Relaxed structures from a DFT study of these cases:
- the reaction OH* + Hacac → acac* + H2O (Hacac = acetylacetone (enol)) on amorphous Al2O3 with 7.2 OH per nm²
- the reaction Hacac → acac* + H* (by O-H scission; Hacac = acetylacetone (enol)) on amorphous Al2O3 with 7.2 OH per nm²
- acetylacetone (enol) adsorbed on amorphous Al2O3 with 7.2 OH per nm²

They can include metastable forms and reference structures, such as a clean host or a free molecule. Learned potentials proposed many of the starting structures, and made any amorphous part.

A slab (Al36H14O61), relaxed in r2SCAN+rVV10 with the first 52 atoms held:
111
Lattice="10.3634 0 0 -0.0736 10.699 0 0 0 32.5" pbc="T T F"
H 0.559 4.656 6
H 9.607 0.713 6.199
H 5.632 10.403 6.731
O 0.467 5.129 6.829
O 9.748 10.666 6.761
H 9.216 6.821 7.071
O 5.081 10.394 7.52
H 5.85 3.325 7.611
H 1.074 0.032 7.696
O 8.667 6.339 7.703
O 9.895 2.857 7.856
O 7.309 9.059 7.923
O 7.394 1.112 8.008
O 5.21 2.731 8.013
O 2.407 3.369 8.13
Al 9.449 4.684 8.081
Al 1.776 5.05 8.104
O 2.843 6.349 8.106
Al 8.641 10.293 8.097
O 1.708 0.529 8.281
Al 1.059 2.227 8.485
Al 5.694 1.061 8.626
O 7.882 4.029 8.639
O 9.609 8.793 8.656
Al 8.473 2.212 8.85
Al 5.698 9.097 8.78
Al 8.071 7.672 8.858
O 3.776 9.044 9.201
Al 3.864 3.176 9.336
O 0.419 4.942 9.326
O 9.387 0.712 9.424
Al 3.141 7.388 9.432
O 4.031 1.361 9.509
O 6.329 7.542 9.528
Al 2.936 10.63 9.5
O 5.972 10.427 9.972
Al 6.879 4.149 10.114
O 0.801 2.328 10.245
O 5.134 4.168 10.174
Al 10.305 8.272 10.16
O 1.593 7.613 10.329
O 9.011 7.104 10.36
O 7.605 2.534 10.503
O 2.728 4.054 10.619
Al 0.226 0.58 10.739
O 4.096 6.629 10.674
Al 0.954 4.024 10.781
O 1.936 10.629 10.955
O 7.274 5.504 11.122
Al 5.875 6.843 11.183
O 9.971 9.604 11.252
Al 4.009 4.947 11.604
Al 5.887 10.123 11.642
Al 8.892 5.933 11.7
O 10.055 4.546 11.952
Al 8.015 1.818 12.088
Al 1.987 7.267 12.083
O 9.745 1.33 12.21
O 6.371 8.449 12.192
O 4.388 10.533 12.502
O 6.891 0.553 12.576
O 2.476 5.649 12.569
O 5.235 5.972 12.621
O 0.265 7.42 12.662
Al 2.551 10.396 12.688
O 4.513 3.568 12.77
Al 10.094 9.122 12.897
O 2.732 8.533 13.064
O 7.632 3.124 13.179
O 2.307 1.427 13.322
O 8.611 5.926 13.51
O 0.877 10.225 13.533
Al 0.397 1.206 13.71
Al 3.492 2.587 13.832
Al 6.011 3.333 13.783
Al 9.671 4.358 13.808
Al 7.062 8.505 13.871
Al 5.341 0.232 14.047
O 8.813 8.618 13.961
O 0.302 2.914 14.342
Al 2.266 5.353 14.312
Al 5.127 6.141 14.326
O 5.07 1.911 14.498
O 0.546 5.51 14.532
Al 9.955 7.036 14.458
H 1.248 3.25 14.658
O 2.621 3.736 14.799
O 6.488 7.144 14.805
O 6.619 9.991 14.786
O 9.396 0.922 14.919
O 6.044 4.715 14.918
O 3.489 6.568 14.88
Al 2.842 8.334 14.935
O 3.882 9.987 14.909
Al 7.64 5.626 15.094
O 0.977 8.042 15.172
O 8.653 4.134 15.341
Al 8.046 10.651 15.652
Al 9.171 2.51 15.862
O 8.853 6.736 15.942
H 3.882 10.063 15.881
H 0.822 8.385 16.06
H 8.572 7.582 16.348
O 7.612 1.556 16.365
O 2.994 8.621 16.692
O 8.497 9.415 16.787
H 7.009 1.767 17.077
O 10.12 2.465 17.29
H 2.98 7.884 17.3
H 0.328 3.193 17.53
H 8.981 9.672 17.573

A slab (Al36C5H20O62), relaxed in r2SCAN+rVV10 with the first 52 atoms held:
123
Lattice="10.3634 0 0 -0.0736 10.699 0 0 0 32.5" pbc="T T F"
H 0.559 4.656 6
H 9.607 0.713 6.199
H 5.632 10.403 6.731
O 0.467 5.129 6.829
O 9.748 10.666 6.761
H 9.216 6.821 7.071
O 5.081 10.394 7.52
H 5.85 3.325 7.611
H 1.074 0.032 7.696
O 8.667 6.339 7.703
O 9.895 2.857 7.856
O 7.309 9.059 7.923
O 7.394 1.112 8.008
O 5.21 2.731 8.013
O 2.407 3.369 8.13
Al 9.449 4.684 8.081
Al 1.776 5.05 8.104
O 2.843 6.349 8.106
Al 8.641 10.293 8.097
O 1.708 0.529 8.281
Al 1.059 2.227 8.485
Al 5.694 1.061 8.626
O 7.882 4.029 8.639
O 9.609 8.793 8.656
Al 8.473 2.212 8.85
Al 5.698 9.097 8.78
Al 8.071 7.672 8.858
O 3.776 9.044 9.201
Al 3.864 3.176 9.336
O 0.419 4.942 9.326
O 9.387 0.712 9.424
Al 3.141 7.388 9.432
O 4.031 1.361 9.509
O 6.329 7.542 9.528
Al 2.936 10.63 9.5
O 5.972 10.427 9.972
Al 6.879 4.149 10.114
O 0.801 2.328 10.245
O 5.134 4.168 10.174
Al 10.305 8.272 10.16
O 1.593 7.613 10.329
O 9.011 7.104 10.36
O 7.605 2.534 10.503
O 2.728 4.054 10.619
Al 0.226 0.58 10.739
O 4.096 6.629 10.674
Al 0.954 4.024 10.781
O 1.936 10.629 10.955
O 7.274 5.504 11.122
Al 5.875 6.843 11.183
O 9.971 9.604 11.252
Al 4.009 4.947 11.604
Al 5.923 10.103 11.645
Al 8.873 5.945 11.709
O 10.059 4.571 11.941
Al 8.032 1.799 12.069
Al 1.986 7.29 12.097
O 9.762 1.322 12.222
O 6.388 8.41 12.184
O 4.407 10.524 12.486
O 6.956 0.509 12.567
O 2.477 5.664 12.569
O 5.24 5.963 12.625
O 4.523 3.548 12.738
O 0.275 7.509 12.728
Al 2.565 10.397 12.687
Al 10.074 9.195 12.917
O 2.764 8.538 13.07
O 7.635 3.08 13.173
O 2.34 1.445 13.306
O 8.675 6.032 13.504
O 0.905 10.253 13.532
Al 0.457 1.246 13.703
Al 6.022 3.345 13.736
Al 3.516 2.598 13.83
Al 9.703 4.427 13.788
Al 7.034 8.435 13.875
Al 5.291 0.203 14.047
O 8.745 8.94 14.035
O 0.346 2.96 14.277
Al 2.324 5.356 14.316
Al 5.174 6.106 14.336
O 5.09 1.902 14.496
O 0.61 5.512 14.548
Al 10.031 7.014 14.469
H 1.252 3.282 14.632
O 6.498 9.904 14.748
O 2.701 3.753 14.825
O 6.032 4.662 14.916
O 3.533 6.572 14.88
O 6.515 7.103 14.878
Al 2.87 8.337 14.94
O 3.776 10.059 14.906
O 9.515 0.946 14.988
O 8.678 4.14 15.243
O 1.014 8.074 15.199
Al 8.123 10.474 15.364
Al 7.615 5.6 15.454
Al 8.902 2.484 15.746
O 8.952 6.833 15.916
H 3.782 10.154 15.874
O 7.442 1.421 16.039
H 6.514 1.664 16.092
H 0.863 8.337 16.116
H 8.692 7.676 16.348
O 3.094 8.584 16.7
O 8.505 9.444 16.734
O 7.346 5.164 17.238
H 3.123 7.813 17.265
H 4.781 4.36 17.37
O 9.367 2.72 17.466
H 7.982 9.563 17.527
C 6.773 4.374 18.037
C 5.315 4.614 18.293
C 8.639 2.679 18.526
H 5.141 5.676 18.475
C 7.418 3.325 18.737
H 4.915 4.018 19.109
H 9.306 0.776 19.187
C 9.178 1.781 19.597
H 6.868 2.963 19.597
H 10.176 2.132 19.869
H 8.552 1.749 20.485

A slab (Al36C5H20O62), relaxed in r2SCAN+rVV10 with the first 52 atoms held:
123
Lattice="10.3634 0 0 -0.0736 10.699 0 0 0 32.5" pbc="T T F"
H 0.559 4.656 6
H 9.607 0.713 6.198
H 5.632 10.403 6.731
O 0.467 5.129 6.828
O 9.748 10.666 6.761
H 9.216 6.821 7.071
O 5.081 10.394 7.52
H 5.85 3.325 7.611
H 1.074 0.032 7.696
O 8.667 6.339 7.703
O 9.895 2.857 7.856
O 7.309 9.059 7.923
O 7.394 1.112 8.008
O 5.21 2.731 8.013
O 2.407 3.369 8.13
Al 9.449 4.684 8.081
Al 1.776 5.05 8.104
O 2.843 6.349 8.106
Al 8.641 10.293 8.097
O 1.708 0.529 8.281
Al 1.059 2.227 8.485
Al 5.694 1.061 8.626
O 7.882 4.029 8.639
O 9.609 8.793 8.656
Al 8.473 2.212 8.85
Al 5.698 9.097 8.78
Al 8.071 7.672 8.858
O 3.776 9.044 9.201
Al 3.864 3.176 9.336
O 0.419 4.942 9.326
O 9.387 0.712 9.424
Al 3.141 7.388 9.432
O 4.031 1.361 9.509
O 6.329 7.542 9.528
Al 2.936 10.63 9.5
O 5.972 10.427 9.972
Al 6.879 4.149 10.114
O 0.801 2.328 10.245
O 5.134 4.168 10.174
Al 10.305 8.272 10.16
O 1.593 7.613 10.329
O 9.011 7.104 10.36
O 7.605 2.534 10.503
O 2.728 4.054 10.619
Al 0.226 0.58 10.739
O 4.096 6.629 10.674
Al 0.954 4.024 10.781
O 1.936 10.629 10.955
O 7.274 5.504 11.122
Al 5.875 6.843 11.183
O 9.971 9.604 11.252
Al 4.009 4.947 11.604
Al 5.898 10.101 11.645
Al 8.88 5.944 11.7
O 10.054 4.55 11.94
Al 8.012 1.801 12.08
Al 2 7.279 12.084
O 9.745 1.319 12.229
O 6.374 8.425 12.208
O 4.394 10.537 12.495
O 6.906 0.526 12.58
O 2.48 5.654 12.567
O 5.242 5.966 12.624
O 0.299 7.47 12.675
Al 2.559 10.396 12.686
O 4.504 3.563 12.769
Al 10.094 9.149 12.9
O 2.762 8.54 13.058
O 7.622 3.075 13.196
O 2.307 1.439 13.326
O 8.65 6.011 13.478
O 0.892 10.234 13.535
Al 0.424 1.217 13.715
Al 3.492 2.594 13.843
Al 6.008 3.346 13.773
Al 9.659 4.446 13.783
Al 7.071 8.439 13.895
Al 5.343 0.221 14.038
O 8.813 8.697 13.984
Al 2.281 5.361 14.311
Al 5.164 6.116 14.334
O 0.264 2.931 14.354
Al 9.957 7.046 14.425
O 5.07 1.903 14.503
O 0.566 5.523 14.538
H 1.206 3.272 14.665
O 2.608 3.736 14.813
O 6.596 9.95 14.781
O 6.013 4.676 14.94
O 3.518 6.559 14.874
O 6.492 7.122 14.9
Al 2.862 8.323 14.922
O 3.87 9.992 14.912
O 9.475 0.908 15.011
O 1.015 8.044 15.172
O 8.656 4.18 15.259
Al 7.569 5.588 15.499
Al 8.039 10.619 15.591
Al 9.041 2.545 15.716
O 8.931 6.822 15.934
H 3.882 10.042 15.884
H 0.955 8.117 16.133
O 7.533 1.571 16.198
H 8.65 7.677 16.318
H 6.689 1.885 16.527
O 3.007 8.542 16.71
O 8.427 9.475 16.846
H 3.411 7.822 17.193
O 9.757 2.851 17.313
O 7.328 5.176 17.31
H 9.138 9.709 17.444
H 1.826 3.755 17.622
C 10.132 3.814 18.074
C 8.115 5.453 18.272
C 1.197 3.703 18.517
C 9.374 4.884 18.564
H 7.634 7.494 18.57
H 1.367 2.72 18.962
H 1.496 4.485 19.211
C 7.647 6.571 19.16
H 9.897 5.43 19.338
H 6.614 6.375 19.452
H 8.263 6.715 20.045
